Relaxed structures from a DFT study of interstitial O in a stack of monoclinic ZrO2(010) between TiN(001) electrodes with 5.5 more O per nm²

They can include metastable forms and reference structures, such as a clean host or a free molecule. Learned potentials proposed many of the starting structures, and made any amorphous part.

A periodic cell (N60O125Ti60Zr56), relaxed in r2SCAN:
301
Lattice="10.6607 0 0 3.6445 10.1684 0 0.5174 -0.2549 30.6042" pbc="T T T"
Ti 9.854 6.671 0.022
Ti 5.837 7.712 -0.001
N 4.837 1.317 0.142
N 11.251 2.261 0.103
N 7.211 3.028 0.141
N 11.962 6.404 0.117
N 6.118 9.845 0.097
N 8.934 0.422 0.178
N 3.043 3.88 0.179
N 9.55 4.704 0.214
N 5.405 5.622 0.18
N 7.851 7.234 0.22
N 3.692 8.138 0.176
N 10.226 8.927 0.215
Ti 11.331 2.124 2.099
N 0.373 0.083 2.203
Ti 8.978 0.502 2.172
N 6.88 0.909 2.184
Ti 4.792 1.334 2.183
N 2.738 1.754 2.194
N 9.261 2.573 2.179
Ti 7.162 3.007 2.214
N 5.113 3.455 2.161
Ti 3.073 3.831 2.214
N 11.65 4.289 2.177
Ti 9.556 4.643 2.187
N 7.477 5.138 2.196
Ti 5.418 5.585 2.236
N 3.376 6.017 2.17
Ti 11.985 6.444 2.187
N 9.906 6.813 2.234
N 5.773 7.715 2.185
Ti 3.712 8.203 2.212
N 12.286 8.555 2.16
N 8.151 9.383 2.151
Ti 6.069 9.878 2.178
Ti 7.83 7.237 2.272
Ti 10.23 8.989 2.256
N 12.111 6.581 4.146
Ti 11.662 4.218 4.212
N 9.413 4.596 4.156
N 8.957 0.498 4.336
Ti 6.889 0.914 4.335
N 4.809 1.332 4.309
Ti 2.734 1.757 4.328
N 11.339 2.196 4.326
Ti 9.28 2.573 4.327
N 7.184 3.014 4.319
Ti 5.09 3.45 4.325
Ti 7.503 5.139 4.325
N 5.435 5.579 4.33
Ti 3.362 5.994 4.297
Ti 5.752 7.707 4.308
N 3.702 8.148 4.338
Ti 12.286 8.591 4.321
N 10.212 8.927 4.341
Ti 8.148 9.378 4.277
N 6.073 9.812 4.311
Ti 0.367 0.113 4.363
N 3.021 3.882 4.351
Ti 9.968 6.735 4.4
N 7.859 7.245 4.355
O 10.907 5.39 5.532
Ti 4.816 1.288 6.417
Ti 7.195 2.991 6.417
Ti 7.797 7.315 6.441
Ti 3.728 8.139 6.443
Ti 10.159 9.018 6.444
N 8.13 9.39 6.438
N 0.352 0.041 6.522
Ti 8.958 0.525 6.473
N 6.892 0.915 6.486
N 2.773 1.709 6.458
N 9.3 2.597 6.522
N 5.153 3.436 6.463
Ti 3.063 3.829 6.534
N 7.526 5.138 6.456
Ti 5.421 5.609 6.45
N 3.345 5.995 6.518
N 5.747 7.69 6.482
N 12.28 8.569 6.486
Ti 6.076 9.784 6.453
Ti 11.382 2.126 6.6
Ti 9.545 4.609 6.602
Ti 12.026 6.525 6.558
N 9.785 7.025 6.629
N 11.812 4.004 7.033
N 4.878 1.328 8.425
N 5.451 5.551 8.423
N 11.949 6.648 8.437
N 6.038 9.763 8.448
N 7.228 3.008 8.538
N 3.246 3.708 8.492
N 9.427 4.74 8.507
N 10.17 8.999 8.51
N 8.933 0.556 8.635
N 11.464 1.965 8.557
Ti 5.19 3.433 8.606
N 7.808 7.288 8.554
N 3.675 8.105 8.613
Ti 6.867 0.918 8.731
Ti 9.88 6.816 8.681
Ti 12.222 8.574 8.738
Ti 0.328 0.072 8.85
Ti 7.443 5.191 8.78
Ti 3.362 6.08 8.913
Ti 5.756 7.749 8.855
Ti 2.943 1.532 8.995
Ti 11.966 3.887 9.036
Ti 9.203 2.66 9.054
Ti 8.232 9.242 9.098
O 2.144 5.196 10.26
O 3.672 0.443 10.362
O 10.607 3.494 10.463
O 10.147 6.257 10.537
O 6.766 0.813 10.631
O 2.372 2.595 10.583
O 5.09 3.379 10.552
O 7.427 5.083 10.595
O 4.366 6.148 10.583
O 6.101 8.172 10.581
O 11.989 8.606 10.611
O 10.73 0.462 10.697
O 8.893 8.629 10.775
O 8.495 2.523 10.967
Zr 8.762 0.285 11.55
Zr 3.538 4.448 11.534
Zr 9.136 4.65 11.551
Zr 6.406 2.52 11.895
Zr 11.531 2.174 11.979
Zr 10.577 7.596 12.001
Zr 7.837 9.804 12.045
Zr 5.239 7.224 12.155
O 4.906 1.305 12.866
O 3.641 6.081 12.921
O 9.088 6.275 12.857
O 10.05 1.119 13.014
O 2.268 3.576 13.04
O 2.184 0.956 13.093
O 10.341 3.649 13.1
O 4.983 3.719 13.132
O 7.668 3.719 13.127
O 12.048 8.888 13.072
O 7.474 1.123 13.175
O 4.152 8.597 13.165
O 6.736 8.593 13.204
O 11.636 6.34 13.312
O 9.394 8.824 13.263
O 6.383 6.172 13.42
Zr 13.304 7.417 14.096
Zr 3.586 2.314 14.154
Zr 8.92 2.356 14.205
Zr 8.036 7.297 14.253
Zr 6.221 4.546 14.642
Zr 11.569 4.651 14.584
Zr 5.345 9.635 14.589
Zr 10.738 9.716 14.656
O 3.434 0.585 15.288
O 8.717 0.666 15.421
O 2.531 5.726 15.364
O 7.884 5.665 15.437
O 2.135 3.211 15.671
O 4.783 3.202 15.675
O 7.466 3.176 15.745
O 10.151 3.257 15.672
O 3.901 8.31 15.683
O 9.252 8.292 15.734
O 11.909 8.323 15.705
O 6.563 8.301 15.754
O 0.769 0.644 15.973
O 6.063 0.647 16.008
O 5.238 5.689 16.049
O 10.568 5.724 16.013
Zr 3.541 4.619 16.756
Zr 8.907 4.59 16.82
Zr 8.016 9.686 16.775
Zr 13.372 9.691 16.774
Zr 6.18 2.315 17.236
Zr 11.533 2.321 17.201
Zr 5.317 7.397 17.226
Zr 10.659 7.411 17.223
O 4.461 1.233 17.927
O 9.827 1.243 17.934
O 3.604 6.32 17.93
O 8.966 6.312 17.956
O 2.292 3.703 18.246
O 4.959 3.708 18.331
O 7.63 3.701 18.292
O 10.304 3.707 18.327
O 4.107 8.8 18.333
O 6.772 8.787 18.277
O 9.435 8.801 18.342
O 12.104 8.79 18.256
O 1.809 1.228 18.647
O 7.133 1.227 18.667
O 6.275 6.316 18.679
O 11.609 6.32 18.676
Zr 3.519 2.319 19.378
Zr 8.863 2.305 19.387
Zr 7.999 7.399 19.391
Zr 13.332 7.404 19.386
Zr 6.233 4.598 19.83
Zr 11.563 4.605 19.823
Zr 5.381 9.684 19.826
Zr 10.706 9.679 19.828
O 3.461 0.594 20.527
O 8.789 0.592 20.53
O 2.634 5.672 20.524
O 7.957 5.672 20.533
O 2.129 3.209 20.928
O 4.795 3.201 20.871
O 10.118 3.209 20.864
O 3.946 8.286 20.873
O 6.604 8.289 20.939
O 9.272 8.284 20.877
O 11.937 8.287 20.927
O 7.462 3.209 20.963
O 0.775 0.605 21.256
O 6.13 0.587 21.282
O 5.3 5.667 21.298
O 10.62 5.671 21.288
Zr 3.573 4.589 21.992
Zr 8.9 4.588 22.006
Zr 8.039 9.673 21.991
Zr 13.383 9.681 21.985
Zr 6.188 2.322 22.43
Zr 11.511 2.335 22.42
Zr 5.343 7.389 22.442
Zr 10.664 7.397 22.42
O 4.489 1.212 23.139
O 3.618 6.303 23.145
O 8.939 6.317 23.142
O 9.805 1.222 23.178
O 2.304 3.716 23.482
O 4.979 3.697 23.546
O 7.655 3.707 23.538
O 10.31 3.717 23.524
O 4.09 8.772 23.515
O 6.763 8.767 23.477
O 9.429 8.779 23.525
O 12.093 8.792 23.458
O 1.825 1.225 23.794
O 7.158 1.261 23.869
O 6.266 6.293 23.919
O 11.63 6.308 23.866
Zr 3.52 2.3 24.572
Zr 8.891 2.326 24.632
Zr 7.971 7.364 24.598
Zr 13.306 7.37 24.578
Zr 5.314 9.722 25.005
Zr 10.675 9.714 24.962
Zr 6.276 4.559 25.091
Zr 11.601 4.619 25.067
O 3.333 0.61 25.729
O 7.918 5.716 25.823
O 8.639 0.696 25.87
O 2.617 5.682 25.865
O 10.216 3.275 26.04
O 3.844 8.298 26.038
O 4.832 3.127 26.071
O 2.189 3.168 26.124
O 9.201 8.286 26.076
O 11.887 8.381 26.074
O 6.493 8.336 26.174
O 5.878 0.539 26.327
O 11.242 0.671 26.293
O 7.526 3.235 26.296
O 10.567 5.837 26.392
O 5.197 5.601 26.453
Zr 7.898 9.649 27.201
Zr 13.313 9.67 27.226
Zr 3.614 4.418 27.262
Zr 9.075 4.668 27.257
Zr 6.215 2.114 27.548
Zr 5.128 7.334 27.51
Zr 11.557 2.249 27.615
Zr 10.586 7.647 27.572
O 4.433 1.132 28.367
O 4.207 8.922 28.449
O 10.024 3.303 28.562
O 2.051 3.796 28.609
O 3.897 5.992 28.649
O 12.258 8.385 28.622
O 2.084 0.81 28.651
O 7.437 0.953 28.674
O 10.212 0.974 28.679
O 5.276 3.51 28.696
O 7.766 4.831 28.75
O 9.15 8.785 28.656
O 10.14 6.16 28.797
O 6.583 7.607 28.782
Ti 0.775 -0.121 29.943
Ti 3.367 1.231 30.038
Ti 9.782 2.378 30.227
Ti 7.38 0.761 30.472
Ti 12.316 4.001 30.485
Ti 7.952 4.882 30.512
Ti 3.906 5.903 30.548
Ti 12.68 8.311 30.53
Ti 5.521 3.316 30.571
Ti 8.809 9.01 30.587

A periodic cell (N60O125Ti60Zr56), relaxed in r2SCAN:
301
Lattice="10.6607 0 0 3.6445 10.1684 0 0.5174 -0.2549 30.6042" pbc="T T T"
Ti 9.866 6.686 0.045
N 4.835 1.343 0.131
N 11.232 2.282 0.104
N 7.214 3.056 0.139
N 11.952 6.427 0.12
N 6.117 9.871 0.091
N 8.932 0.442 0.186
N 3.049 3.923 0.17
N 9.562 4.721 0.235
N 5.403 5.652 0.17
N 7.837 7.267 0.21
N 3.674 8.167 0.177
N 10.222 8.967 0.213
Ti 11.321 2.179 2.079
N 5.111 3.495 2.145
N 11.649 4.31 2.149
N 8.143 9.415 2.144
N 0.359 0.116 2.21
Ti 8.974 0.529 2.183
N 6.877 0.944 2.177
Ti 4.795 1.371 2.165
N 2.721 1.795 2.174
N 9.261 2.614 2.198
Ti 7.189 3.045 2.199
Ti 3.043 3.865 2.184
Ti 9.561 4.687 2.235
N 7.492 5.17 2.193
Ti 5.421 5.615 2.235
N 3.361 6.046 2.167
Ti 11.966 6.451 2.229
N 9.894 6.85 2.197
N 5.756 7.748 2.169
Ti 3.681 8.206 2.199
N 12.272 8.567 2.177
Ti 10.225 9.015 2.244
Ti 6.043 9.909 2.159
Ti 7.83 7.282 2.252
Ti 11.664 4.315 4.248
Ti 0.351 0.121 4.349
N 8.947 0.528 4.338
Ti 6.881 0.954 4.326
N 4.799 1.369 4.29
Ti 2.721 1.804 4.31
N 11.331 2.217 4.347
Ti 9.286 2.631 4.35
N 7.194 3.057 4.301
Ti 5.097 3.473 4.286
N 3.043 3.913 4.313
N 9.58 4.743 4.339
Ti 7.5 5.16 4.302
N 5.425 5.616 4.306
Ti 3.348 6.031 4.292
N 11.958 6.444 4.31
Ti 9.892 6.85 4.325
N 7.811 7.301 4.32
Ti 5.735 7.752 4.29
N 3.682 8.163 4.329
Ti 12.283 8.567 4.332
N 10.201 8.995 4.311
Ti 8.117 9.444 4.263
N 6.057 9.857 4.3
O 11.666 4.366 6.293
Ti 4.774 1.339 6.404
N 2.755 1.798 6.37
N 9.25 2.645 6.444
Ti 7.178 3.044 6.389
N 5.116 3.487 6.429
Ti 9.465 4.744 6.442
N 7.498 5.191 6.426
Ti 5.444 5.634 6.39
Ti 11.985 6.518 6.405
Ti 7.777 7.342 6.37
N 5.738 7.726 6.444
Ti 3.705 8.134 6.433
Ti 10.165 9.031 6.376
N 8.125 9.416 6.42
N 0.348 0.094 6.491
Ti 8.967 0.542 6.456
N 6.879 0.938 6.459
Ti 3.113 3.898 6.514
N 3.35 6.024 6.464
N 9.869 6.879 6.48
N 12.268 8.584 6.482
Ti 6.061 9.837 6.461
Ti 11.364 2.189 6.621
N 4.869 1.366 8.404
N 3.186 3.865 8.441
N 5.454 5.582 8.399
N 11.916 6.521 8.392
N 10.162 9.005 8.442
N 6.047 9.734 8.43
N 11.038 2.928 8.457
N 7.166 3.079 8.459
N 9.428 4.817 8.476
N 7.803 7.319 8.483
N 8.948 0.576 8.606
N 1.131 1.81 8.562
Ti 5.187 3.539 8.581
Ti 9.825 6.949 8.573
N 3.674 8.089 8.586
Ti 6.82 0.874 8.657
Ti 12.224 8.548 8.66
Ti 7.465 5.266 8.772
Ti 5.75 7.736 8.83
Ti 0.36 -0.011 8.863
Ti 9.044 2.677 8.92
Ti 3.369 6.009 8.919
Ti 8.175 9.298 9.012
Ti 3.009 1.708 9.168
Ti 11.397 4.73 9.338
O 3.71 0.375 10.348
O 2.188 5.361 10.397
O 10.242 6.194 10.444
O 5.125 3.365 10.519
O 6.79 0.822 10.601
O 7.472 5.137 10.565
O 4.443 6.081 10.59
O 6.125 8.138 10.562
O 12.007 8.596 10.555
O 10.757 0.476 10.671
O 8.952 8.565 10.701
O 8.591 2.543 10.832
O 2.543 2.574 10.782
O 10.82 3.763 10.852
Zr 8.782 0.285 11.489
Zr 3.568 4.411 11.567
Zr 9.106 4.627 11.638
Zr 6.378 2.457 11.897
Zr 11.557 2.196 12.046
Zr 10.653 7.569 11.956
Zr 7.927 9.701 11.996
Zr 5.264 7.197 12.143
O 4.889 1.254 12.842
O 9.107 6.286 12.816
O 3.679 6.06 12.944
O 10.026 1.123 12.971
O 12.084 8.861 13.031
O 2.27 3.593 13.115
O 4.99 3.674 13.124
O 7.663 3.677 13.082
O 2.136 0.975 13.196
O 7.481 1.096 13.153
O 10.298 3.624 13.247
O 4.186 8.575 13.171
O 6.776 8.585 13.198
O 9.456 8.779 13.234
O 11.651 6.318 13.31
O 6.414 6.149 13.41
Zr 13.329 7.393 14.095
Zr 3.586 2.273 14.168
Zr 8.918 2.327 14.233
Zr 8.063 7.281 14.256
Zr 6.224 4.533 14.641
Zr 11.586 4.625 14.619
Zr 5.368 9.606 14.607
Zr 10.764 9.683 14.643
O 3.457 0.557 15.315
O 8.743 0.628 15.412
O 7.919 5.626 15.405
O 2.552 5.714 15.382
O 2.147 3.188 15.707
O 4.791 3.183 15.675
O 7.465 3.157 15.731
O 10.15 3.213 15.74
O 3.922 8.283 15.692
O 9.277 8.273 15.72
O 11.928 8.298 15.7
O 6.596 8.259 15.756
O 0.788 0.612 15.997
O 6.092 0.62 16.002
O 10.58 5.703 16.033
O 5.264 5.665 16.055
Zr 3.553 4.597 16.769
Zr 8.917 4.571 16.833
Zr 8.041 9.66 16.785
Zr 13.393 9.666 16.784
Zr 6.188 2.291 17.236
Zr 11.538 2.302 17.219
Zr 5.333 7.379 17.234
Zr 10.677 7.392 17.229
O 4.477 1.212 17.931
O 3.623 6.3 17.942
O 9.833 1.216 17.95
O 8.971 6.303 17.953
O 2.3 3.689 18.264
O 4.969 3.687 18.334
O 7.634 3.68 18.288
O 4.12 8.779 18.341
O 6.784 8.771 18.28
O 9.451 8.782 18.343
O 12.118 8.771 18.258
O 10.307 3.692 18.353
O 1.822 1.21 18.663
O 7.143 1.21 18.669
O 6.288 6.298 18.683
O 11.62 6.303 18.683
Zr 3.528 2.302 19.385
Zr 8.87 2.291 19.395
Zr 8.009 7.385 19.398
Zr 13.343 7.387 19.393
Zr 6.239 4.582 19.836
Zr 11.571 4.589 19.835
Zr 5.389 9.67 19.835
Zr 10.715 9.667 19.835
O 3.47 0.58 20.534
O 8.793 0.58 20.54
O 2.64 5.661 20.534
O 7.966 5.656 20.534
O 2.138 3.195 20.937
O 4.801 3.19 20.875
O 10.124 3.195 20.879
O 3.952 8.275 20.88
O 6.613 8.273 20.942
O 9.28 8.273 20.88
O 11.945 8.274 20.931
O 7.468 3.197 20.966
O 0.781 0.593 21.264
O 6.137 0.576 21.286
O 5.307 5.656 21.3
O 10.626 5.66 21.295
Zr 3.58 4.579 22
Zr 8.905 4.579 22.014
Zr 8.046 9.663 21.997
Zr 13.389 9.672 21.993
Zr 6.193 2.312 22.435
Zr 11.514 2.326 22.427
Zr 5.347 7.379 22.447
Zr 10.668 7.388 22.424
O 4.495 1.204 23.145
O 8.942 6.31 23.145
O 9.811 1.213 23.188
O 3.623 6.295 23.151
O 2.307 3.712 23.488
O 4.983 3.689 23.549
O 7.657 3.701 23.541
O 10.313 3.711 23.532
O 4.093 8.764 23.52
O 6.766 8.761 23.478
O 9.433 8.771 23.53
O 12.095 8.785 23.462
O 1.833 1.218 23.794
O 7.165 1.253 23.87
O 6.27 6.286 23.92
O 11.634 6.302 23.87
Zr 3.523 2.297 24.577
Zr 8.893 2.324 24.638
Zr 7.972 7.361 24.6
Zr 13.308 7.365 24.582
Zr 5.31 9.723 25.009
Zr 10.677 9.709 24.967
Zr 6.273 4.557 25.098
Zr 11.602 4.617 25.073
O 3.331 0.607 25.733
O 7.917 5.716 25.825
O 8.634 0.698 25.876
O 2.616 5.682 25.871
O 10.212 3.281 26.048
O 3.843 8.301 26.042
O 4.827 3.129 26.073
O 2.188 3.166 26.127
O 9.198 8.282 26.083
O 11.89 8.381 26.077
O 6.49 8.333 26.167
O 5.874 0.536 26.325
O 11.242 0.677 26.293
O 7.521 3.236 26.3
O 10.568 5.841 26.395
O 5.197 5.603 26.458
Zr 7.891 9.643 27.2
Zr 13.313 9.679 27.228
Zr 3.606 4.418 27.274
Zr 9.073 4.682 27.262
Zr 6.207 2.114 27.543
Zr 5.121 7.339 27.508
Zr 11.554 2.266 27.622
Zr 10.59 7.647 27.58
O 4.424 1.135 28.36
O 4.209 8.939 28.448
O 10.017 3.323 28.569
O 2.044 3.806 28.614
O 12.259 8.395 28.629
O 2.074 0.834 28.657
O 7.435 0.966 28.674
O 10.202 0.989 28.678
O 5.274 3.521 28.686
O 3.891 6.007 28.651
O 9.155 8.801 28.657
O 7.761 4.857 28.753
O 10.135 6.174 28.805
O 6.582 7.648 28.771
Ti 0.753 -0.099 29.939
Ti 3.361 1.253 30.031
Ti 9.78 2.419 30.235
Ti 7.385 0.783 30.471
Ti 12.284 4.051 30.519
Ti 7.957 4.915 30.512
Ti 12.675 8.321 30.536
Ti 5.519 3.358 30.562
Ti 3.884 5.918 30.552
Ti 6.348 7.478 30.592
Ti 8.805 9.038 30.566

A periodic cell (N60O125Ti60Zr56), relaxed in r2SCAN:
301
Lattice="10.6607 0 0 3.6445 10.1684 0 0.5174 -0.2549 30.6042" pbc="T T T"
N 4.825 1.345 0.135
N 11.228 2.287 0.097
N 7.201 3.066 0.142
N 11.946 6.433 0.107
Ti 9.85 6.711 0.05
N 6.115 9.872 0.094
N 8.92 0.461 0.18
N 3.041 3.94 0.171
N 9.545 4.732 0.23
N 5.397 5.659 0.169
N 7.83 7.276 0.206
N 3.667 8.174 0.171
N 10.209 8.974 0.21
Ti 11.314 2.184 2.103
N 5.106 3.501 2.145
N 11.635 4.33 2.137
N 0.35 0.119 2.193
Ti 8.966 0.53 2.176
N 6.865 0.956 2.178
Ti 4.777 1.384 2.169
N 2.718 1.802 2.17
N 9.247 2.631 2.184
Ti 7.179 3.059 2.19
Ti 3.037 3.868 2.198
Ti 9.556 4.701 2.191
N 7.485 5.179 2.198
Ti 5.402 5.621 2.234
N 3.349 6.063 2.169
Ti 11.963 6.459 2.198
N 9.889 6.85 2.181
N 5.748 7.756 2.172
Ti 3.683 8.232 2.19
N 12.264 8.576 2.162
Ti 10.204 9.037 2.242
N 8.135 9.423 2.157
Ti 6.043 9.918 2.172
Ti 7.809 7.289 2.252
Ti 11.655 4.341 4.233
Ti 0.329 0.132 4.346
N 8.931 0.538 4.321
Ti 6.878 0.972 4.319
N 4.792 1.384 4.278
Ti 2.711 1.807 4.305
N 11.319 2.23 4.296
Ti 9.266 2.646 4.326
N 7.191 3.072 4.312
Ti 5.095 3.504 4.299
N 3.035 3.921 4.299
N 9.569 4.761 4.347
Ti 7.499 5.176 4.311
N 5.417 5.628 4.317
Ti 3.33 6.045 4.293
N 11.947 6.454 4.313
Ti 9.893 6.861 4.281
N 7.805 7.306 4.327
Ti 5.725 7.736 4.293
N 3.666 8.163 4.319
Ti 12.254 8.573 4.308
N 10.191 9.006 4.313
Ti 8.123 9.443 4.306
N 6.05 9.856 4.281
O 11.67 4.351 6.273
Ti 8.916 0.552 6.432
Ti 4.792 1.413 6.362
N 2.728 1.796 6.426
N 9.27 2.624 6.375
Ti 7.225 3.105 6.435
N 5.12 3.506 6.441
Ti 3.079 3.894 6.413
N 7.476 5.204 6.426
Ti 5.408 5.649 6.418
N 9.874 6.908 6.369
Ti 7.801 7.277 6.399
N 5.717 7.742 6.44
Ti 3.667 8.158 6.429
Ti 10.191 8.97 6.39
Ti 6.007 9.864 6.38
N 0.314 0.099 6.496
N 6.866 0.974 6.453
Ti 11.315 2.132 6.47
N 3.323 6.042 6.459
Ti 11.928 6.545 6.512
N 12.254 8.591 6.471
N 8.107 9.449 6.471
Ti 9.55 4.796 6.561
N 4.845 1.441 8.364
N 3.086 3.851 8.407
N 10.106 4.208 8.391
N 5.382 5.618 8.424
N 11.9 6.622 8.425
N 10.153 9.05 8.431
N 5.963 9.832 8.405
N 11.432 2.064 8.469
N 7.262 3.1 8.525
N 9.291 5.279 8.488
N 7.75 7.385 8.48
Ti 8.092 9.494 8.544
N 8.898 0.577 8.582
Ti 5.115 3.453 8.584
N 3.643 8.134 8.582
Ti 0.337 0.107 8.707
Ti 6.836 0.955 8.691
Ti 12.222 8.532 8.683
Ti 7.325 5.232 8.822
Ti 3.358 6.065 8.931
Ti 5.736 7.815 8.862
Ti 2.857 1.629 8.962
Ti 9.684 7.147 9.132
Ti 9.314 2.493 9.196
Ti 11.906 3.993 9.301
O 3.743 0.4 10.215
O 2.171 5.218 10.406
O 5.067 3.407 10.542
O 10.645 0.563 10.615
O 6.673 0.726 10.617
O 2.325 2.567 10.572
O 10.567 3.432 10.642
O 7.451 5.136 10.629
O 4.362 6.219 10.619
O 6.182 8.209 10.59
O 11.993 8.566 10.586
O 10.284 6.061 10.654
O 9.093 8.246 10.701
O 8.421 2.439 10.99
Zr 8.734 0.235 11.546
Zr 3.606 4.485 11.641
Zr 9.088 4.589 11.677
Zr 8.008 9.572 11.759
Zr 6.342 2.41 11.897
Zr 11.521 2.108 12.047
Zr 10.705 7.474 12.063
Zr 5.318 7.243 12.166
O 4.796 1.173 12.736
O 9.996 1.062 12.997
O 3.788 6.031 13.023
O 9.176 6.194 12.961
O 2.314 3.552 13.056
O 5.023 3.612 13.146
O 7.66 3.653 13.134
O 6.838 8.631 13.149
O 12.124 8.819 13.092
O 7.429 1.058 13.197
O 10.353 3.571 13.191
O 4.214 8.568 13.195
O 9.484 8.754 13.223
O 2.068 0.987 13.252
O 11.758 6.247 13.349
O 6.455 6.157 13.41
Zr 3.617 2.214 14.135
Zr 8.914 2.299 14.24
Zr 13.376 7.372 14.155
Zr 8.077 7.294 14.26
Zr 11.612 4.581 14.631
Zr 5.402 9.601 14.623
Zr 6.246 4.525 14.651
Zr 10.765 9.652 14.664
O 3.476 0.543 15.329
O 8.742 0.613 15.434
O 7.907 5.64 15.448
O 2.565 5.684 15.417
O 7.48 3.15 15.75
O 2.159 3.159 15.695
O 4.806 3.162 15.675
O 10.157 3.196 15.717
O 3.947 8.265 15.714
O 9.302 8.262 15.729
O 11.957 8.269 15.723
O 6.619 8.245 15.752
O 0.8 0.59 16.011
O 6.1 0.607 16.013
O 10.597 5.677 16.032
O 5.267 5.654 16.055
Zr 3.577 4.564 16.775
Zr 8.926 4.562 16.83
Zr 8.062 9.646 16.799
Zr 13.406 9.653 16.799
Zr 6.202 2.279 17.242
Zr 11.554 2.283 17.222
Zr 5.351 7.357 17.242
Zr 10.699 7.366 17.24
O 4.494 1.194 17.945
O 9.85 1.201 17.958
O 3.651 6.275 17.959
O 9 6.282 17.97
O 2.316 3.667 18.265
O 4.986 3.669 18.342
O 7.651 3.668 18.298
O 10.326 3.673 18.349
O 4.137 8.761 18.349
O 6.8 8.753 18.284
O 9.469 8.764 18.348
O 12.134 8.754 18.272
O 1.838 1.193 18.663
O 7.161 1.194 18.671
O 6.314 6.278 18.684
O 11.646 6.281 18.683
Zr 3.542 2.287 19.393
Zr 8.884 2.28 19.398
Zr 8.027 7.369 19.404
Zr 13.364 7.368 19.398
Zr 6.255 4.568 19.843
Zr 11.584 4.572 19.839
Zr 5.402 9.655 19.842
Zr 10.731 9.654 19.841
O 3.479 0.567 20.543
O 8.804 0.57 20.547
O 2.649 5.646 20.543
O 7.977 5.646 20.546
O 2.151 3.179 20.939
O 4.814 3.178 20.881
O 10.136 3.184 20.881
O 3.966 8.262 20.887
O 6.627 8.26 20.945
O 9.294 8.262 20.886
O 11.96 8.261 20.936
O 7.482 3.184 20.972
O 0.791 0.582 21.264
O 6.148 0.566 21.288
O 5.318 5.646 21.301
O 10.637 5.649 21.293
Zr 3.594 4.568 22.004
Zr 8.919 4.567 22.02
Zr 8.06 9.651 22.003
Zr 13.401 9.661 21.996
Zr 6.206 2.301 22.44
Zr 11.525 2.314 22.429
Zr 10.682 7.377 22.427
Zr 5.361 7.368 22.45
O 4.51 1.192 23.152
O 9.824 1.202 23.194
O 3.639 6.283 23.156
O 8.958 6.298 23.152
O 2.318 3.702 23.489
O 7.669 3.691 23.547
O 10.326 3.699 23.535
O 4.105 8.753 23.522
O 6.778 8.751 23.48
O 9.445 8.759 23.534
O 12.106 8.776 23.465
O 4.996 3.679 23.552
O 1.848 1.206 23.791
O 7.179 1.241 23.871
O 6.286 6.275 23.921
O 11.65 6.289 23.866
Zr 3.534 2.29 24.577
Zr 8.904 2.315 24.644
Zr 7.985 7.351 24.603
Zr 13.32 7.356 24.582
Zr 5.318 9.716 25.009
Zr 10.686 9.701 24.97
Zr 6.284 4.549 25.103
Zr 11.611 4.608 25.074
O 3.338 0.603 25.735
O 7.928 5.708 25.83
O 8.638 0.691 25.883
O 2.626 5.674 25.871
O 3.852 8.293 26.043
O 4.833 3.124 26.074
O 2.195 3.158 26.126
O 10.219 3.278 26.053
O 9.206 8.278 26.088
O 11.9 8.37 26.074
O 6.499 8.327 26.166
O 5.88 0.532 26.327
O 11.248 0.674 26.289
O 7.527 3.228 26.303
O 10.582 5.837 26.392
O 5.208 5.597 26.461
Zr 7.893 9.643 27.197
Zr 13.322 9.668 27.229
Zr 3.611 4.415 27.273
Zr 9.088 4.683 27.27
Zr 6.211 2.111 27.544
Zr 5.129 7.336 27.509
Zr 11.558 2.26 27.623
Zr 10.6 7.64 27.578
O 4.424 1.13 28.363
O 4.217 8.937 28.446
O 10.021 3.317 28.573
O 2.047 3.805 28.608
O 3.892 6.008 28.647
O 12.258 8.401 28.628
O 2.076 0.828 28.658
O 7.432 0.975 28.684
O 10.204 0.983 28.675
O 5.269 3.519 28.686
O 7.755 4.856 28.747
O 9.158 8.802 28.659
O 10.125 6.171 28.796
O 6.587 7.657 28.772
Ti 0.752 -0.1 29.945
Ti 3.354 1.252 30.034
Ti 9.784 2.398 30.233
Ti 7.372 0.789 30.481
Ti 12.286 4.051 30.511
Ti 7.946 4.92 30.503
Ti 3.879 5.924 30.544
Ti 12.669 8.327 30.545
Ti 8.798 9.045 30.538
Ti 5.507 3.371 30.558
Ti 6.345 7.487 30.595
